Relaxed structures from a DFT study of these cases:
- the reaction Ga* + Htfac(g) → Ga(tfac)* + H* (on O) (tfac = trifluoroacetylacetonate) at a top Ga atom (originally bonded to 3 O) on bare β-Ga2O3(010)
- a top Ga atom (originally bonded to 3 O) carrying 1 tfac (the surface has 1 H on its O atoms; tfac = trifluoroacetylacetonate) on bare β-Ga2O3(010)

They can include metastable forms and reference structures, such as a clean host or a free molecule. Learned potentials proposed many of the starting structures, and made any amorphous part.

A slab (C5F3Ga48H5O74), relaxed in r2SCAN+rVV10 with the first 40 atoms held:
135
Lattice="11.595 0 0 -2.9132 11.8541 0 0 0 27.5" pbc="T T F"
O 1.456 0.069 6.014
O 7.253 0.069 6.014
O 1.499 3.641 6.036
O 7.296 3.641 6.036
O 4.134 3.983 6
O 9.931 3.983 6
O -1.263 7.878 6
O 4.535 7.878 6
O 1.372 8.219 6.035
O 7.17 8.219 6.035
O 1.416 11.791 6.014
O 7.213 11.791 6.014
Ga 1.415 1.8 6.404
Ga 7.213 1.8 6.404
Ga -0.049 4.481 6.366
Ga 5.748 4.481 6.366
Ga 2.92 7.38 6.366
Ga 8.718 7.38 6.366
Ga 1.456 10.06 6.404
Ga 7.253 10.06 6.404
Ga 4.34 0.983 7.488
Ga 10.137 0.983 7.488
Ga 3.006 4.064 7.471
Ga 8.803 4.064 7.471
Ga -0.135 7.796 7.471
Ga 5.663 7.796 7.471
Ga -1.469 10.877 7.488
Ga 4.329 10.877 7.488
O 0.099 5.854 7.574
O 5.896 5.854 7.574
O 2.772 6.006 7.574
O 8.57 6.006 7.574
O 0.068 2.008 7.723
O 5.866 2.008 7.723
O 2.818 2.07 7.684
O 8.616 2.07 7.684
O 0.053 9.79 7.684
O 5.85 9.79 7.684
O 2.803 9.852 7.722
O 8.6 9.852 7.722
O 4.47 7.787 9.046
O 1.497 0.002 9.085
O 4.288 0.001 9.087
O 10.094 0.018 9.101
O 1.548 3.873 9.131
O 7.355 3.874 9.116
O 4.183 4.066 9.053
O 9.977 4.078 9.052
O -1.32 7.804 9.053
O 1.312 7.99 9.134
O 7.092 7.988 9.117
O 4.371 11.824 9.137
Ga 0 4.922 9.195
Ga 5.804 4.911 9.188
Ga 2.86 6.93 9.193
Ga 8.65 6.957 9.185
Ga 1.561 9.957 9.221
Ga 7.327 9.967 9.246
Ga 1.322 1.906 9.254
Ga 7.131 1.884 9.253
Ga 3 3.995 10.541
Ga 8.779 4.04 10.535
Ga -0.146 7.842 10.537
Ga 5.652 7.828 10.536
Ga 4.323 1.014 10.595
Ga 10.101 1.022 10.633
Ga -1.479 10.864 10.597
O 0.143 1.839 10.75
O 5.941 1.855 10.749
O 2.778 2.052 10.65
O 8.555 2.062 10.661
O 0.032 5.949 10.7
O 2.8 5.897 10.689
O 5.815 5.919 10.696
O 8.624 5.96 10.697
O 0.097 9.819 10.678
O 5.893 9.801 10.681
O 2.728 10.012 10.732
O 8.527 9.968 10.732
Ga 4.358 10.862 10.714
O 10.041 3.978 12.019
O 4.378 7.886 12.013
O 1.458 3.838 12.129
O 4.231 3.914 12.093
O 7.284 3.897 12.086
O -1.401 7.971 12.09
O 1.356 8 12.1
O 7.131 7.988 12.111
O 10 0.027 12.196
O 4.232 0.076 12.233
Ga 1.513 9.993 12.203
O -1.361 11.769 12.232
Ga -0.033 4.959 12.294
Ga 5.76 4.959 12.308
Ga 2.867 6.882 12.275
Ga 8.658 6.921 12.307
Ga 7.31 9.964 12.322
O 4.396 11.81 12.342
Ga 1.196 1.859 12.392
Ga 7.115 1.916 12.354
Ga 4.328 1.514 13.387
Ga 2.861 4.134 13.386
Ga 8.724 4.14 13.352
Ga -0.041 7.714 13.374
Ga 5.679 7.734 13.361
Ga -1.497 10.344 13.376
Ga 10.053 1.209 13.624
O 8.602 2.329 13.677
O 2.789 9.846 13.654
O 0.071 1.878 13.837
O 5.938 1.984 13.801
O 2.763 2.294 13.779
O 2.828 5.869 13.772
O 8.665 5.867 13.774
O -0.012 5.993 13.783
O 5.752 6.008 13.779
O 5.79 9.53 13.754
O 0.09 9.565 13.781
O 8.48 9.884 13.792
Ga 4.457 10.764 13.848
H 2.301 9.864 14.486
O 9.234 0.041 14.926
O 3.82 11.178 15.599
H -0.103 0.716 15.984
H 8.609 10.812 16.093
C 6.69 11.575 16.103
C 8.117 11.713 16.481
C 4.404 11.002 16.721
C 5.742 11.091 17.025
F 2.699 9.571 17.486
H 8.255 11.76 17.559
C 3.394 10.671 17.823
H 6.062 10.863 18.029
F 2.521 11.676 17.964
F 3.968 10.447 19.01

A slab (C5F3Ga48H5O74), relaxed in r2SCAN+rVV10 with the first 40 atoms held:
135
Lattice="11.595 0 0 -2.9132 11.8541 0 0 0 27.5" pbc="T T F"
O 1.456 0.069 6.014
O 7.253 0.069 6.014
O 1.499 3.641 6.036
O 7.296 3.641 6.036
O 4.134 3.983 6
O 9.931 3.983 6
O -1.263 7.878 6
O 4.535 7.878 6
O 1.372 8.219 6.035
O 7.17 8.219 6.035
O 1.416 11.791 6.014
O 7.213 11.791 6.014
Ga 1.415 1.8 6.404
Ga 7.213 1.8 6.404
Ga -0.049 4.481 6.366
Ga 5.748 4.481 6.366
Ga 2.92 7.38 6.366
Ga 8.718 7.38 6.366
Ga 1.456 10.06 6.404
Ga 7.253 10.06 6.404
Ga 4.34 0.983 7.488
Ga 10.137 0.983 7.488
Ga 3.006 4.064 7.471
Ga 8.803 4.064 7.471
Ga -0.135 7.796 7.471
Ga 5.663 7.796 7.471
Ga -1.469 10.877 7.488
Ga 4.329 10.877 7.488
O 0.099 5.854 7.574
O 5.896 5.854 7.574
O 2.772 6.006 7.574
O 8.57 6.006 7.574
O 0.068 2.008 7.723
O 5.866 2.008 7.723
O 2.818 2.07 7.684
O 8.616 2.07 7.684
O 0.053 9.79 7.684
O 5.85 9.79 7.684
O 2.803 9.852 7.722
O 8.6 9.852 7.722
O 9.988 4.086 9.047
O 4.295 0.005 9.088
O 10.086 0.037 9.139
O 1.557 3.876 9.119
O 7.364 3.872 9.12
O 4.183 4.064 9.058
O -1.309 7.793 9.057
O 4.485 7.78 9.05
O 1.318 7.986 9.127
O 7.106 7.99 9.112
O -1.416 11.85 9.096
O 4.369 11.838 9.107
Ga 1.319 1.9 9.241
Ga 0.014 4.928 9.194
Ga 5.804 4.902 9.18
Ga 2.866 6.939 9.19
Ga 8.66 6.963 9.168
Ga 7.134 1.886 9.251
Ga 1.544 9.959 9.25
Ga 7.335 9.984 9.255
Ga 2.992 4.011 10.543
Ga 8.794 4.035 10.514
Ga 5.679 7.823 10.524
Ga -0.113 7.852 10.538
Ga 4.328 1.019 10.592
Ga 4.351 10.831 10.641
Ga -1.455 10.855 10.62
Ga 10.114 1.001 10.72
O 0.135 1.87 10.721
O 5.936 1.894 10.735
O 2.772 2.057 10.664
O 8.573 2.071 10.692
O 2.832 5.916 10.691
O 5.845 5.904 10.694
O 0.065 5.951 10.699
O 8.612 5.951 10.678
O 0.093 9.803 10.668
O 5.899 9.789 10.664
O 2.73 9.98 10.74
O 8.523 9.995 10.75
O 10.034 4.094 12.014
O 4.421 7.82 12.03
O 1.535 3.898 12.083
O 4.26 3.926 12.098
O 7.318 3.874 12.132
O -1.359 7.918 12.08
O 1.385 7.996 12.137
O 7.159 7.971 12.084
O 4.228 0.076 12.213
Ga 8.698 6.963 12.219
O 4.439 11.816 12.204
O 10.059 0.05 12.339
Ga 1.223 1.895 12.328
Ga 7.139 1.863 12.331
Ga 5.784 4.93 12.279
Ga 0.024 4.969 12.301
Ga 2.872 6.877 12.291
O -1.386 11.8 12.256
Ga 1.654 9.997 12.367
Ga 7.334 9.982 12.358
Ga 8.787 4.024 13.341
Ga 5.714 7.769 13.345
Ga 4.345 1.481 13.38
Ga 2.894 4.116 13.401
Ga -0.01 7.746 13.403
Ga -1.482 10.397 13.432
O 0.016 2.213 13.634
O 5.838 9.556 13.678
Ga 4.367 10.675 13.669
Ga 10.162 1.199 13.816
O 5.958 1.978 13.781
O 2.792 2.291 13.779
O 8.647 2.272 13.767
O 8.504 5.832 13.767
O 2.919 5.853 13.791
O -0.085 6.007 13.789
O 6.005 6.024 13.768
O 0.077 9.574 13.78
O 8.537 9.766 13.767
O 2.78 9.923 13.805
H 7.48 5.916 13.951
O 5.095 11.785 14.998
O 10.563 0.492 15.544
H 5.793 1.169 16.15
C 7.689 0.325 16.162
H 2.853 11.26 16.168
C 6.266 0.282 16.587
C 10.035 0.75 16.672
C 8.699 0.788 17.025
F 0.19 2.126 17.445
H 6.154 0.315 17.668
C 11.095 1.018 17.748
F -2.546 11.852 17.811
H 8.437 1.073 18.031
F 10.57 1.185 18.971

A slab (C5F3Ga48H5O74), relaxed in r2SCAN+rVV10 with the first 40 atoms held:
135
Lattice="11.595 0 0 -2.9132 11.8541 0 0 0 27.5" pbc="T T F"
O 1.456 0.069 6.014
O 7.253 0.069 6.014
O 1.499 3.641 6.036
O 7.296 3.641 6.036
O 4.134 3.983 6
O 9.931 3.983 6
O -1.263 7.878 6
O 4.535 7.878 6
O 1.372 8.219 6.035
O 7.17 8.219 6.035
O 1.416 11.791 6.014
O 7.213 11.791 6.014
Ga 1.415 1.8 6.404
Ga 7.213 1.8 6.404
Ga -0.049 4.481 6.366
Ga 5.748 4.481 6.366
Ga 2.92 7.38 6.366
Ga 8.718 7.38 6.366
Ga 1.456 10.06 6.404
Ga 7.253 10.06 6.404
Ga 4.34 0.983 7.488
Ga 10.137 0.983 7.488
Ga 3.006 4.064 7.471
Ga 8.803 4.064 7.471
Ga -0.135 7.796 7.471
Ga 5.663 7.796 7.471
Ga -1.469 10.877 7.488
Ga 4.329 10.877 7.488
O 0.099 5.854 7.574
O 5.896 5.854 7.574
O 2.772 6.006 7.574
O 8.57 6.006 7.574
O 0.068 2.008 7.723
O 5.866 2.008 7.723
O 2.818 2.07 7.684
O 8.616 2.07 7.684
O 0.053 9.79 7.684
O 5.85 9.79 7.684
O 2.803 9.852 7.722
O 8.6 9.852 7.722
O 4.187 4.073 9.049
O 4.48 7.779 9.048
O 1.492 -0.001 9.092
O 4.283 0.012 9.095
O 10.099 0.021 9.107
O 1.555 3.877 9.129
O 7.356 3.867 9.112
O 9.975 4.075 9.055
O -1.316 7.79 9.055
O 1.312 7.983 9.123
O 7.101 7.989 9.118
O 4.376 11.824 9.137
Ga -0.001 4.912 9.178
Ga 5.812 4.909 9.182
Ga 2.865 6.937 9.19
Ga 8.653 6.953 9.186
Ga 1.549 9.964 9.233
Ga 1.328 1.901 9.25
Ga 7.126 1.877 9.257
Ga 7.336 9.971 9.256
Ga 3.008 4.014 10.525
Ga 8.767 4.031 10.532
Ga -0.128 7.847 10.529
Ga 5.671 7.824 10.532
Ga 4.324 1.017 10.612
Ga 10.106 1.025 10.643
Ga -1.466 10.837 10.597
O 0.135 1.88 10.734
O 2.781 2.07 10.662
O 8.556 2.066 10.666
O 0.042 5.936 10.688
O 2.792 5.915 10.7
O 5.841 5.915 10.686
O 8.622 5.943 10.692
O 0.094 9.801 10.672
O 5.9 9.795 10.687
O 2.738 9.993 10.706
O 8.531 9.958 10.745
Ga 4.359 10.86 10.718
O 5.94 1.869 10.755
O 10.041 3.979 12.03
O 4.409 7.842 12.008
O 1.47 3.841 12.148
O 7.302 3.907 12.099
O 4.229 3.992 12.077
O -1.389 7.865 12.085
O 1.325 7.978 12.094
O 7.137 7.967 12.123
O 10.027 0.04 12.206
O 4.238 0.059 12.239
Ga -0.033 4.92 12.223
O -1.36 11.804 12.21
Ga 5.788 4.975 12.303
Ga 2.871 6.93 12.27
Ga 8.639 6.889 12.306
Ga 1.655 9.989 12.296
Ga 7.287 9.975 12.34
O 4.396 11.801 12.341
Ga 1.193 1.86 12.365
Ga 7.127 1.883 12.366
Ga 4.355 1.43 13.444
Ga 2.911 4.081 13.373
Ga 8.723 4.108 13.372
Ga -0.069 7.833 13.363
Ga 5.688 7.756 13.383
Ga -1.521 10.45 13.417
Ga 10.079 1.187 13.668
O 8.615 2.306 13.68
O 5.805 9.55 13.737
O 2.802 9.673 13.65
O 0.085 1.921 13.816
O 5.923 2.068 13.778
O 2.801 2.272 13.786
O 2.637 5.836 13.767
O 8.785 5.845 13.784
O 0.178 6.034 13.779
O 5.711 6.014 13.787
O 0.022 9.611 13.813
O 8.486 9.874 13.782
Ga 4.301 10.624 13.806
H 1.223 5.942 13.948
O 9.382 0.058 14.998
O 3.933 11.306 15.554
H 0.046 0.575 16.109
H 8.703 10.662 16.205
C 6.804 11.508 16.153
C 8.229 11.577 16.577
C 4.473 11.026 16.67
C 5.812 11.007 17.014
F 2.757 9.589 17.409
C 3.426 10.702 17.744
H 8.335 11.611 17.659
F 2.538 11.7 17.845
H 6.088 10.706 18.012
F 3.962 10.506 18.959
